Relaxed surfaces of K5As4 (P21)

Miller indices refer to the conventional cell with roughly a = 6.4 Å, b = 6.6 Å, c = 44.0 Å, beta = 93.2°. A slab's termination, or an adsorbate's site, needn't be the most stable one. Unless it was free, the lattice is the bulk crystal's, which may come from another functional.

A (001) slab (24 As and 30 K atoms), relaxed in r2SCAN+rVV10 with the first 43 atoms held:
54
Lattice="6.3957 0 0 0 6.6172 0 0 0 57.7086" pbc="T T F"
As 4.618 6.183 12.319
K 1.431 6.036 13.484
K 5.619 2.66 14.251
As 2.417 2.798 15.418
K 4.138 5.642 15.785
As 0.912 4.516 16.367
As 4.107 2.044 17.101
K 0.938 0.915 17.693
As 5.617 3.761 18.049
K 2.426 3.898 19.224
K 4.617 0.589 20.008
As 1.427 0.453 21.182
K 6.105 4.224 21.541
As 2.934 5.353 22.132
As 6.132 1.208 22.86
K 2.907 2.337 23.451
As 4.625 6.107 23.81
K 1.419 5.973 24.985
K 5.623 2.664 25.767
As 2.417 2.799 26.941
K 4.135 5.645 27.301
As 0.91 4.516 27.892
As 4.108 2.044 28.62
K 0.937 0.915 29.211
As 5.615 3.762 29.57
K 2.425 3.897 30.744
K 4.616 0.59 31.528
As 1.425 0.453 32.703
K 6.104 4.224 33.059
As 2.934 5.353 33.651
As 6.13 1.208 34.385
K 2.904 2.333 34.966
As 4.625 6.106 35.334
K 1.422 5.968 36.501
K 5.61 2.727 37.268
As 2.423 2.874 38.433
K 4.127 5.675 38.857
As 0.906 4.55 39.444
As 4.076 2.094 40.149
K 0.935 1.001 40.532
As 5.606 3.774 41.125
K 2.322 3.889 42.437
K 4.879 0.446 42.972
K 2.153 4.256 7.462
K 4.68 0.787 8.421
As 1.425 0.498 9.638
K 6.152 4.312 10.224
As 2.982 5.42 10.577
As 6.151 1.248 11.348
K 2.925 2.391 11.884
K 5.309 3.77 46.117
K 1.984 0.461 46.302
K 5.228 0.458 49.618
K 2.056 3.773 49.638

A (014) slab (48 As and 60 K atoms), relaxed in r2SCAN+rVV10 with the first 41 atoms held:
108
Lattice="6.3957 0 0 2.8749 52.5333 0 0 0 26.6148" pbc="T T F"
As 3.785 13.439 11.233
As 2.096 24.895 11.337
K 7.745 44.63 11.324
As 3.781 0.143 11.366
As 2.094 11.609 11.427
As 2.615 32.782 11.48
As 4.96 50.833 11.543
As 2.609 6.163 11.646
As 2.611 19.452 11.556
K 7.013 27.797 11.821
K 7.01 14.518 11.91
K 5.037 37.096 11.873
K 0.607 1.217 12.043
K 5.3 23.949 12.047
K 5.3 10.663 12.135
K 8.072 49.758 12.304
K 5.789 32.842 12.748
K 5.782 19.511 12.829
K 5.778 6.228 12.912
K 4.58 41.56 13.119
K 2.584 22.112 13.496
K 2.583 8.828 13.583
K 2.586 35.268 13.583
K 4.691 46.447 14.099
K 2.098 30.954 14.188
K 2.102 17.675 14.278
K 2.089 4.438 14.412
K 3.813 27.102 14.415
K 3.812 13.819 14.503
K 3.81 0.75 14.565
As 5.841 35.487 14.719
As 5.809 22.17 14.769
As 5.809 8.885 14.857
As 5.292 30.016 14.895
As 5.292 16.728 14.986
As 5.298 3.507 15.126
As 6.982 28.183 15.092
K 7.595 38.368 15.117
As 6.983 14.898 15.18
As 0.555 1.63 15.316
K 7.491 24.938 15.3
K 2.763 32.154 7.799
K 2.682 5.603 7.942
K 2.684 18.897 7.858
K 2.003 27.721 8.538
K 4.689 43.213 8.465
K 2.004 14.394 8.593
K 1.965 1.166 8.748
K 3.837 10.595 8.749
K 3.837 23.906 8.659
K 6.66 50.059 8.677
As 5.83 18.993 8.938
As 5.883 32.269 8.897
As 5.83 5.695 9.028
As 5.267 26.739 9.234
As 5.281 13.423 9.291
As 6.985 24.904 9.34
As 5.279 0.193 9.433
As 6.989 11.588 9.422
K 7.535 35.034 9.544
As 3.425 50.845 9.559
K 7.412 21.706 9.844
K 1.017 8.407 9.929
As 4.328 33.902 10.006
K 4.135 47.649 10
As 4.277 20.608 10.078
K 7.986 40.034 10.114
As 4.276 7.312 10.164
As 1.088 17.834 10.444
As 7.529 31.119 10.399
As 1.088 4.54 10.539
K 4.372 30.017 10.84
K 4.345 3.418 10.937
K 4.345 16.705 10.853
As 3.777 26.748 11.183
K 4.242 50.896 15.425
K 1.146 11.646 15.546
As 4.295 37.17 15.649
As 4.276 23.822 15.829
K 7.669 43.254 15.838
As 4.288 10.511 15.958
As 1.083 7.745 16.347
As 7.474 21.054 16.266
As 7.47 34.462 16.32
K 4.205 19.969 16.522
K 4.225 6.675 16.601
K 4.216 33.337 16.594
As 3.792 30.078 16.891
As 3.792 16.765 16.987
As 2.088 28.23 17.033
As 3.789 3.495 17.115
As 2.085 14.925 17.123
K 7.683 47.888 17.13
As 2.109 1.642 17.231
As 2.671 36.172 17.276
As 2.622 22.713 17.355
As 2.634 9.372 17.474
K 7.034 31.061 17.565
K 3.877 39.915 17.564
K 7.038 17.768 17.654
K 5.21 27.276 17.731
K 0.663 4.504 17.796
K 5.211 13.98 17.828
K 5.304 0.772 18.086
K 5.884 22.834 18.433
K 5.956 36.424 18.372
K 5.891 9.488 18.556
K 4.505 44.624 18.65

A (001) slab (24 As and 30 K atoms), relaxed in r2SCAN+rVV10:
54
Lattice="6.3957 0 0 0 6.6172 0 0 0 57.5524" pbc="T T F"
K 4.889 3.71 7.798
K 1.497 0.377 8.564
K 2.185 3.69 11.265
K 4.704 0.572 11.744
As 1.439 0.472 13.018
K 6.097 4.326 13.618
As 2.961 5.41 14.015
As 6.132 1.256 14.702
K 2.902 2.375 15.312
As 4.619 6.2 15.722
K 1.426 6.05 16.892
K 5.617 2.669 17.654
As 2.414 2.806 18.819
K 4.135 5.649 19.191
As 0.908 4.524 19.77
As 4.105 2.051 20.501
K 0.936 0.922 21.097
As 5.613 3.767 21.45
K 2.422 3.903 22.627
K 4.614 0.596 23.409
As 1.425 0.461 24.582
K 6.103 4.232 24.943
As 2.932 5.361 25.533
As 6.13 1.216 26.26
K 2.905 2.345 26.852
As 4.623 6.117 27.211
K 1.418 5.984 28.386
K 5.624 2.675 29.166
As 2.418 2.808 30.341
K 4.137 5.654 30.701
As 0.912 4.525 31.292
As 4.11 2.052 32.019
K 0.939 0.924 32.609
As 5.617 3.77 32.971
K 2.428 3.905 34.143
K 4.619 0.595 34.925
As 1.428 0.459 36.102
K 6.105 4.231 36.456
As 2.937 5.359 37.052
As 6.133 1.215 37.783
K 2.907 2.34 38.361
As 4.628 6.115 38.734
K 1.425 5.977 39.898
K 5.616 2.741 40.66
As 2.422 2.892 41.83
K 4.139 5.683 42.241
As 0.91 4.565 42.851
As 4.081 2.101 43.538
K 0.945 1.017 43.934
As 5.602 3.781 44.535
K 2.337 3.881 45.808
K 4.857 0.382 46.287
K 5.545 3.686 48.989
K 2.152 0.402 49.754

A (21-1) slab (96 As and 120 K atoms), relaxed in r2SCAN+rVV10 with the first 88 atoms held:
216
Lattice="14.6989 0 0 7.2089 45.3787 0 0 0 26.9528" pbc="T T F"
As 10.04 36.315 11.531
As 2.832 2.46 11.606
K 5.146 31.842 11.643
As 2.803 14.012 11.698
K 8.445 33.43 11.705
K 19.875 43.398 11.711
K 12.67 9.534 11.786
K 16 11.068 11.831
As 15.667 32.265 11.772
As 15.732 43.756 11.807
K 8.508 44.931 11.763
As 8.524 9.901 11.88
K 14.753 20.94 11.861
K 7.386 24.496 11.856
K 16.363 35.73 11.991
K 9.153 1.867 12.069
K 7.552 17.538 12.116
K 14.71 28.259 12.096
As 7.501 29.57 12.132
K 9.129 13.422 12.163
K 12.446 34.194 12.229
As 7.516 41.125 12.209
K 5.231 0.331 12.302
K 7.537 6.092 12.342
As 15.007 7.268 12.285
As 19.673 35.361 12.301
K 14.747 39.951 12.268
As 12.463 1.505 12.375
K 5.18 11.832 12.414
As 12.392 12.996 12.476
K 10.748 30.162 12.482
K 10.826 41.482 12.519
K 3.618 7.621 12.594
As 11.455 37.988 12.735
As 4.247 4.131 12.811
K 7.313 37.633 12.828
K 18.678 39.163 12.796
K 14.803 3.772 12.903
K 11.471 5.305 12.87
As 4.24 15.686 12.898
K 18.922 27.719 12.897
As 17.089 30.541 12.909
K 14.726 15.092 13.014
K 11.523 16.997 13.034
As 17.147 42.07 12.99
As 9.939 8.211 13.063
K 4.359 20.76 13.172
K 11.697 24.317 13.163
As 13.658 37.037 13.341
As 6.449 3.177 13.414
As 6.418 14.706 13.538
As 7.54 31.24 14.008
As 15.063 8.937 14.146
As 7.572 42.792 14.07
As 18.781 36.296 14.41
As 11.573 2.442 14.485
K 13.887 31.823 14.522
As 11.544 13.993 14.577
K 17.186 33.412 14.585
K 13.917 43.379 14.59
K 17.248 44.913 14.642
K 6.712 9.516 14.665
K 10.042 11.05 14.711
K 8.795 20.921 14.741
K 16.127 24.478 14.735
As 9.709 32.247 14.651
As 9.774 43.738 14.686
As 2.566 9.883 14.76
K 3.195 1.848 14.948
K 10.405 35.712 14.87
K 3.171 13.404 15.042
K 16.293 17.519 14.995
K 8.752 28.24 14.975
As 16.242 29.552 15.011
K 6.488 34.176 15.108
K 8.789 39.932 15.147
As 16.257 41.107 15.088
K 13.972 0.313 15.181
K 1.579 6.074 15.222
As 9.049 7.249 15.164
As 13.715 35.342 15.18
As 6.505 1.487 15.254
K 13.921 11.813 15.293
As 6.434 12.977 15.355
K 4.79 30.143 15.362
K 19.567 41.463 15.399
K 12.359 7.603 15.473
As 20.196 37.97 15.614
K 11.355 15.175 7.431
K 6.433 12.916 7.581
As 3.43 14.225 7.719
K 14.313 26.812 8.332
As 19.476 31.397 8.352
As 12.18 9.25 8.532
As 19.368 42.977 8.462
K 10.969 32.04 8.737
K 3.726 9.642 8.775
K 15.122 13.103 8.779
As 6.94 32.142 8.793
K 10.908 43.522 8.796
As 21.557 43.616 8.798
K 0.574 1.66 8.938
As 8.872 2.782 8.948
As 14.408 9.756 8.862
K 18.609 34.504 8.893
K 7.81 35.541 8.867
As 16.101 36.542 8.853
K 7.113 0.031 8.983
K 11.34 0.704 8.957
As 8.718 14.552 8.995
K 6.078 28.592 8.984
K 14.273 33.832 8.989
K 6.171 20.893 9.083
K 20.517 40.08 9.249
K 13.264 6.289 9.324
K 9.287 7.612 9.445
As 13.332 29.633 9.368
K 16.586 30.342 9.36
K 16.528 41.438 9.404
As 11.002 35.353 9.511
As 3.77 1.469 9.585
K 10.659 11.917 9.613
As 13.189 41.154 9.602
As 3.593 12.861 9.672
K 10.384 27.973 9.731
As 17.693 38.012 9.676
As 10.507 4.206 9.767
As 5.926 7.229 9.78
K 17.089 16.584 9.766
K 10.64 19.218 9.793
K 13.258 37.755 9.779
K 6 3.863 9.89
K 2.844 5.354 9.943
K 10.118 39.246 9.862
As 8.377 30.559 10.048
K 5.753 15.225 10.067
As 8.318 42.078 10.103
As 15.826 8.205 10.174
K 17.68 24.221 10.24
As 10.246 15.934 10.298
As 12.641 3.204 10.549
As 19.839 37.049 10.478
As 12.431 14.777 10.658
As 6.327 9.225 10.944
As 13.47 42.951 11.143
As 13.47 31.31 11.183
K 8.919 3.845 15.75
As 13.001 4.072 15.73
K 5.429 5.279 15.739
K 16.119 37.721 15.674
K 12.623 39.128 15.686
As 13.065 15.66 15.79
As 11.141 30.552 15.801
K 8.774 15.276 15.929
K 13.266 28.105 15.901
As 11.194 42.128 15.95
As 3.993 8.219 15.954
K 5.348 16.593 16.001
As 7.751 37.122 16.239
As 0.571 3.282 16.35
K 12.461 18.882 16.323
K 5.963 24.333 16.35
As 15.254 14.696 16.457
As 16.015 31.15 16.934
As 16.086 42.77 16.932
As 8.944 8.95 17.025
As 12.885 36.233 17.307
As 5.722 2.441 17.371
K 15.419 9.413 17.434
As 5.506 13.682 17.474
K 7.821 31.888 17.461
K 10.882 33.585 17.47
K 13.265 22.826 17.57
K 8.028 43.453 17.634
K 11.121 45.045 17.6
As 11.129 9.948 17.695
K 17.516 20.743 17.748
As 18.157 32.135 17.698
As 18.218 43.758 17.737
K 3.695 10.946 17.789
K 11.896 13.3 17.75
As 10.223 29.441 17.825
As 0.865 1.469 17.872
As 7.959 35.36 17.857
As 10.222 41.004 17.875
As 3.051 7.219 17.983
K 10.361 26.118 17.965
K 19.347 35.629 17.981
K 12.217 1.721 18.087
K 17.35 28.449 18.094
K 15.446 34.311 18.065
K 8.216 0.428 18.162
K 8.09 11.955 18.308
As 15.152 13.1 18.372
K 6.873 39.527 18.439
K 6.272 7.382 18.504
K 13.43 41.228 18.498
As 19.858 42.325 18.527
K 14.359 5.669 18.566
As 4.989 30.556 18.565
K 13.109 30.643 18.633
K 10.289 37.69 18.642
As 14.325 37.813 18.586
K 17.36 40.303 18.579
K 3.117 3.869 18.698
As 7.203 3.958 18.674
K 10.153 6.444 18.684
As 12.656 8.386 18.732
As 6.931 15.232 18.7
As 16.52 37.193 18.932
As 9.385 3.299 19
K 14.116 16.209 19.024
K 7.616 18.271 19.012
K 3.218 14.982 19.15
K 7.362 28.764 19.326
K 13.46 11.023 20.277

A (014) slab (96 As and 120 K atoms), relaxed in r2SCAN+rVV10 with the first 82 atoms held:
216
Lattice="12.7914 0 0 2.8749 52.5333 0 0 0 26.9052" pbc="T T F"
K 7.745 41.296 11.237
K 14.14 41.296 11.237
As 2.094 8.275 11.34
As 8.49 8.275 11.34
As 6.656 49.343 11.28
As 13.052 49.343 11.28
As 2.611 16.118 11.469
As 9.007 16.118 11.469
As 4.96 47.499 11.457
As 11.355 47.499 11.457
As 2.609 2.829 11.56
As 9.005 2.829 11.56
K 7.013 24.463 11.735
K 13.409 24.463 11.735
K 0.614 11.184 11.824
K 7.01 11.184 11.824
K 5.037 33.761 11.787
K 11.433 33.761 11.787
K 5.3 7.329 12.049
K 11.696 7.329 12.049
K 5.3 20.615 11.961
K 11.696 20.615 11.961
K 3.482 50.416 11.956
K 9.877 50.416 11.956
K 8.072 46.424 12.217
K 14.467 46.424 12.217
K 5.782 16.177 12.742
K 12.177 16.177 12.742
K 5.789 29.508 12.661
K 12.185 29.508 12.661
K 5.778 2.894 12.825
K 12.174 2.894 12.825
K 4.58 38.226 13.032
K 10.976 38.226 13.032
K 2.584 18.778 13.409
K 8.98 18.778 13.409
K 2.583 5.494 13.497
K 8.978 5.494 13.497
K 2.586 31.934 13.496
K 8.982 31.934 13.496
K 4.691 43.113 14.012
K 11.086 43.113 14.012
K 2.098 27.62 14.101
K 8.494 27.62 14.101
K 2.102 14.341 14.192
K 8.498 14.341 14.192
K 2.089 1.104 14.325
K 8.485 1.104 14.325
K 3.813 23.768 14.329
K 10.209 23.768 14.329
K 3.812 10.484 14.416
K 10.208 10.484 14.416
K 6.685 49.949 14.479
K 13.08 49.949 14.479
As 5.841 32.153 14.632
As 12.236 32.153 14.632
As 5.809 18.836 14.683
As 12.205 18.836 14.683
As 5.809 5.551 14.771
As 12.205 5.551 14.771
As 5.292 26.682 14.809
As 11.688 26.682 14.809
As 5.292 13.394 14.9
As 11.687 13.394 14.9
As 5.298 0.172 15.039
As 11.694 0.172 15.039
As 6.982 24.849 15.005
As 13.378 24.849 15.005
K 7.595 35.034 15.03
K 13.99 35.034 15.03
As 6.983 11.564 15.094
As 13.378 11.564 15.094
K 7.491 21.604 15.213
K 13.887 21.604 15.213
K 4.233 47.561 15.228
K 10.629 47.561 15.228
As 3.43 50.83 15.229
As 9.826 50.83 15.229
K 1.095 8.319 15.303
K 7.491 8.319 15.303
As 4.311 33.843 15.592
As 10.707 33.843 15.592
K 2.822 28.801 7.718
K 9.218 28.801 7.718
K 2.671 2.321 7.854
K 9.067 2.321 7.854
K 2.059 24.206 8.388
K 8.454 24.206 8.388
K 4.684 39.888 8.374
K 11.079 39.888 8.374
K 1.905 11.319 8.482
K 8.301 11.319 8.482
K 3.801 7.379 8.623
K 10.196 7.379 8.623
K 3.898 20.423 8.612
K 10.294 20.423 8.612
K 6.64 46.759 8.572
K 13.036 46.759 8.572
K 4.818 50.43 8.675
K 11.214 50.43 8.675
As 5.945 28.968 8.822
As 12.341 28.968 8.822
As 5.833 2.368 8.945
As 12.229 2.368 8.945
As 5.782 15.567 8.897
As 12.178 15.567 8.897
As 5.294 23.337 9.146
As 11.69 23.337 9.146
As 5.252 10.142 9.247
As 11.648 10.142 9.247
As 0.583 8.325 9.335
As 6.979 8.325 9.335
As 7.006 21.487 9.293
As 13.402 21.487 9.293
K 1.168 18.123 9.366
K 7.564 18.123 9.366
As 8.153 49.393 9.352
As 14.548 49.393 9.352
K 7.599 31.696 9.478
K 13.995 31.696 9.478
As 3.422 47.517 9.47
As 9.818 47.517 9.47
K 1.018 5.128 9.845
K 7.414 5.128 9.845
As 4.379 30.598 9.919
As 10.775 30.598 9.919
K 4.147 44.337 9.928
K 10.542 44.337 9.928
As 4.305 17.207 9.971
As 10.701 17.207 9.971
K 7.981 36.722 10.037
K 14.377 36.722 10.037
As 4.283 3.979 10.087
As 10.679 3.979 10.087
As 7.573 27.818 10.334
As 13.969 27.818 10.334
As 1.094 1.198 10.449
As 7.49 1.198 10.449
As 1.07 14.522 10.374
As 7.465 14.522 10.374
K 4.235 13.392 10.644
K 10.631 13.392 10.644
K 4.402 26.644 10.664
K 10.798 26.644 10.664
K 4.346 0.109 10.844
K 10.742 0.109 10.844
As 3.785 23.417 11.094
As 10.181 23.417 11.094
As 3.759 10.134 11.183
As 10.155 10.134 11.183
As 2.103 21.556 11.268
As 8.499 21.556 11.268
As 2.703 29.45 11.409
As 9.099 29.45 11.409
K 7.67 39.919 15.749
K 14.066 39.919 15.749
As 4.275 7.188 15.842
As 10.671 7.188 15.842
As 4.271 20.479 15.768
As 10.666 20.479 15.768
As 1.041 17.711 16.173
As 7.437 17.711 16.173
As 7.473 31.139 16.238
As 13.869 31.139 16.238
As 1.078 4.425 16.271
As 7.473 4.425 16.271
K 4.174 16.598 16.378
K 10.569 16.598 16.378
K 4.217 3.379 16.538
K 10.613 3.379 16.538
K 4.219 30.026 16.511
K 10.615 30.026 16.511
As 3.81 26.787 16.796
As 10.206 26.787 16.796
As 3.791 13.419 16.908
As 10.187 13.419 16.908
As 3.792 0.169 17.024
As 10.188 0.169 17.024
As 2.085 11.574 17.038
As 8.481 11.574 17.038
As 2.122 24.925 16.957
As 8.518 24.925 16.957
K 7.689 44.539 17.019
K 14.085 44.539 17.019
As 4.99 50.846 17.146
As 11.386 50.846 17.146
As 2.673 32.847 17.203
As 9.069 32.847 17.203
As 2.589 19.343 17.275
As 8.985 19.343 17.275
As 2.623 6.081 17.367
As 9.019 6.081 17.367
K 7.067 27.774 17.484
K 13.462 27.774 17.484
K 3.875 36.583 17.483
K 10.27 36.583 17.483
K 7.027 14.395 17.585
K 13.423 14.395 17.585
K 0.676 1.21 17.697
K 7.072 1.21 17.697
K 5.216 10.64 17.732
K 11.611 10.64 17.732
K 5.377 24.144 17.718
K 11.773 24.144 17.718
K 8.202 50.02 18.008
K 14.598 50.02 18.008
K 5.963 33.081 18.313
K 12.359 33.081 18.313
K 5.9 6.232 18.443
K 12.295 6.232 18.443
K 5.8 19.35 18.427
K 12.196 19.35 18.427
K 4.508 41.285 18.565
K 10.904 41.285 18.565
K 2.513 22.153 18.954
K 8.909 22.153 18.954
